Relaxed structures: In0.25Al0.75N/In0.25Al0.375Ga0.375N on ZnO(0001)

Each layer is strained to the substrate's lattice, and an alloy is one quasirandom cell.

Bulk In0.25Al0.375Ga0.375N, strained in its (0001) plane (6 Al, 6 Ga, 4 In and 16 N atoms), relaxed in r2SCAN+rVV10:
32
Lattice="6.456 0 0 -3.228 5.5911 0 0 0 10.5273" pbc="T T T"
N 3.24 3.578 0.509
N 1.622 1.055 0.594
N 4.832 1.068 0.619
N -0.014 3.594 0.554
Al 0.015 1.874 1.22
Al 3.211 1.878 1.226
In 1.624 4.639 1.286
In -1.627 4.655 1.33
N 3.13 1.945 3.146
N 0.099 1.931 3.166
N 1.626 4.546 3.4
N -1.624 4.648 3.46
Ga 1.631 0.963 3.917
In 4.829 0.972 3.938
Ga 0.012 3.719 4.002
Ga 3.217 3.699 4.037
N 1.719 0.85 5.874
N 4.747 0.84 6.049
N 3.226 3.751 6.032
N 0.007 3.855 5.968
Ga 3.217 1.842 6.635
In 0.027 1.852 6.636
Al -1.597 4.675 6.566
Al 1.601 4.658 6.623
N -1.612 4.723 8.5
N 1.607 4.706 8.545
N 3.216 1.807 8.592
N -0.001 1.805 8.744
Ga 3.233 3.719 9.12
Al 1.621 0.937 9.226
Al 4.826 0.941 9.225
Ga -0.012 3.731 9.171

A superlattice of the two layers (26 Al, 9 Ga, 13 In and 48 N atoms), relaxed in r2SCAN:
96
Lattice="6.456 0 0 -3.228 5.5911 0 0 0 31.2678" pbc="T T T"
N 1.777 0.896 0.569
N 3.234 3.714 0.71
N 0.016 3.88 0.654
N 4.712 0.885 0.762
Al -1.603 4.7 1.206
In 0.043 1.863 1.275
Al 3.223 1.863 1.328
Al 1.626 4.678 1.277
N -1.724 4.77 3.1
N 1.732 4.735 3.176
N 3.214 1.868 3.264
N 0.023 1.743 3.366
Al 4.865 0.934 3.827
Al 3.257 3.772 3.762
Al 1.597 0.911 3.883
In -0.026 3.77 3.894
N 3.396 3.823 5.637
N 4.978 1.003 5.701
N 1.501 0.846 5.807
N -0.119 3.657 6.028
In 3.238 1.889 6.433
Al -0.005 1.833 6.483
Al -1.633 4.661 6.493
In 1.673 4.664 6.495
N -0.017 1.84 8.446
N -1.657 4.653 8.418
N 3.219 1.877 8.572
N 1.62 4.65 8.622
Al 1.612 0.909 9.029
Al -0.033 3.737 9.03
Al 4.814 0.925 9.079
Al 3.228 3.725 9.122
N 1.731 0.851 10.897
N 4.699 0.869 10.933
N -0.029 3.871 10.937
N 3.223 3.719 11.015
Al 1.601 4.683 11.541
In -0.006 1.842 11.556
Al 3.212 1.836 11.564
Al -1.634 4.683 11.562
N 1.721 4.752 13.448
N 3.212 1.844 13.488
N -1.754 4.757 13.451
N -0.014 1.708 13.653
Al 3.214 3.723 14.034
In -0.019 3.75 14.126
Al 1.606 0.937 14.152
Al 4.822 0.938 14.155
N 3.228 3.566 15.903
N 1.615 1.051 16.06
N 4.828 1.062 16.089
N -0.018 3.585 16.21
Al 0.011 1.847 16.739
Al 3.206 1.879 16.679
In 1.654 4.641 16.782
In -1.672 4.655 16.814
N 3.126 1.939 18.611
N 0.098 1.891 18.675
N 1.635 4.532 18.894
N -1.629 4.632 18.946
Ga 1.638 0.945 19.399
In 4.813 0.957 19.418
Ga 0.013 3.699 19.461
Ga 3.22 3.684 19.524
N 1.73 0.841 21.353
N 0.01 3.847 21.435
N 4.748 0.832 21.529
N 3.231 3.741 21.515
Al -1.59 4.666 22.033
In 0.032 1.845 22.092
Ga 3.222 1.834 22.11
Al 1.602 4.649 22.089
N -1.607 4.72 23.966
N 1.609 4.703 24.01
N 3.22 1.804 24.062
N 0.004 1.802 24.203
Ga -0.007 3.726 24.627
Ga 3.238 3.718 24.574
Al 1.623 0.935 24.681
Al 4.832 0.939 24.679
N -0.01 3.595 26.539
N 3.245 3.583 26.489
N 1.624 1.058 26.574
N 4.839 1.072 26.598
Al 0.019 1.876 27.195
Al 3.217 1.881 27.189
In 1.629 4.645 27.254
In -1.623 4.66 27.299
N 0.103 1.937 29.144
N 3.136 1.951 29.099
N 1.633 4.56 29.372
N -1.621 4.659 29.432
Ga 1.645 0.977 29.878
In 4.825 0.985 29.905
Ga 0.018 3.732 29.958
Ga 3.221 3.697 29.99

A superlattice of the two layers (25 Al, 10 Ga, 13 In and 48 N atoms), relaxed in r2SCAN:
96
Lattice="6.456 0 0 -3.228 5.5911 0 0 0 31.2678" pbc="T T T"
N -1.717 4.768 0.51
N 1.738 4.731 0.588
N 3.223 1.865 0.737
N 0.032 1.74 0.777
Al 3.265 3.776 1.186
Al 1.601 0.905 1.307
Al 4.88 0.928 1.251
In -0.02 3.767 1.31
N 4.995 1.004 3.122
N 3.41 3.83 3.059
N 1.511 0.846 3.228
N -0.107 3.658 3.446
In 3.251 1.89 3.842
Al 0.009 1.835 3.904
Al -1.62 4.664 3.914
In 1.685 4.667 3.914
N -1.64 4.658 5.835
N 0 1.845 5.863
N 3.237 1.882 5.981
N 1.638 4.658 6.038
Al 1.633 0.918 6.441
Al -0.014 3.743 6.437
Al 4.83 0.932 6.499
Al 3.244 3.727 6.534
N 1.755 0.862 8.306
N -0.008 3.879 8.333
N 4.716 0.878 8.359
N 3.24 3.721 8.425
Al 3.226 1.845 8.997
In 0.02 1.859 8.96
Al -1.611 4.687 8.95
Al 1.616 4.681 8.95
N -1.725 4.756 10.82
N 3.221 1.856 10.942
N 1.729 4.739 10.855
N 0.017 1.733 11.054
Al 3.251 3.762 11.449
Al 4.862 0.928 11.535
Al 1.601 0.903 11.566
In -0.02 3.764 11.577
N 3.388 3.815 13.326
N 4.973 0.995 13.416
N 1.504 0.836 13.483
N -0.131 3.656 13.697
Al 0.013 1.839 14.147
In 3.223 1.888 14.132
In 1.663 4.641 14.187
Al -1.639 4.654 14.177
N 0.091 1.894 16.073
N -1.654 4.64 16.12
N 3.124 1.934 16.256
N 1.623 4.53 16.292
Ga 1.603 0.905 16.806
Ga -0.028 3.716 16.805
In 4.845 0.935 16.874
Ga 3.23 3.726 16.932
N 1.69 0.811 18.758
N -0.024 3.856 18.799
N 3.218 3.757 18.92
N 4.737 0.828 18.97
Ga 3.192 1.83 19.487
In 0.018 1.859 19.493
Al 1.578 4.643 19.49
Al -1.613 4.657 19.459
N 3.196 1.797 21.448
N -1.623 4.708 21.378
N 1.586 4.687 21.409
N -0.013 1.795 21.601
Ga -0.025 3.715 22.035
Ga 3.216 3.706 21.971
Al 1.606 0.928 22.079
Al 4.811 0.93 22.064
N -0.022 3.586 23.94
N 3.23 3.574 23.884
N 1.611 1.05 23.972
N 4.823 1.065 23.986
Al 0.005 1.867 24.589
Al 3.204 1.873 24.586
In 1.616 4.64 24.648
In -1.636 4.65 24.693
N 0.094 1.933 26.534
N 3.129 1.947 26.498
N 1.624 4.554 26.763
N -1.625 4.652 26.822
Ga 1.634 0.97 27.261
In 4.82 0.979 27.296
Ga 0.012 3.726 27.354
Ga 3.215 3.697 27.378
N 1.74 0.869 29.212
N 0.016 3.875 29.326
N 4.745 0.861 29.413
N 3.232 3.754 29.361
Al -1.603 4.694 29.878
In 0.044 1.862 29.953
Ga 3.217 1.862 30.011
Al 1.626 4.671 29.952
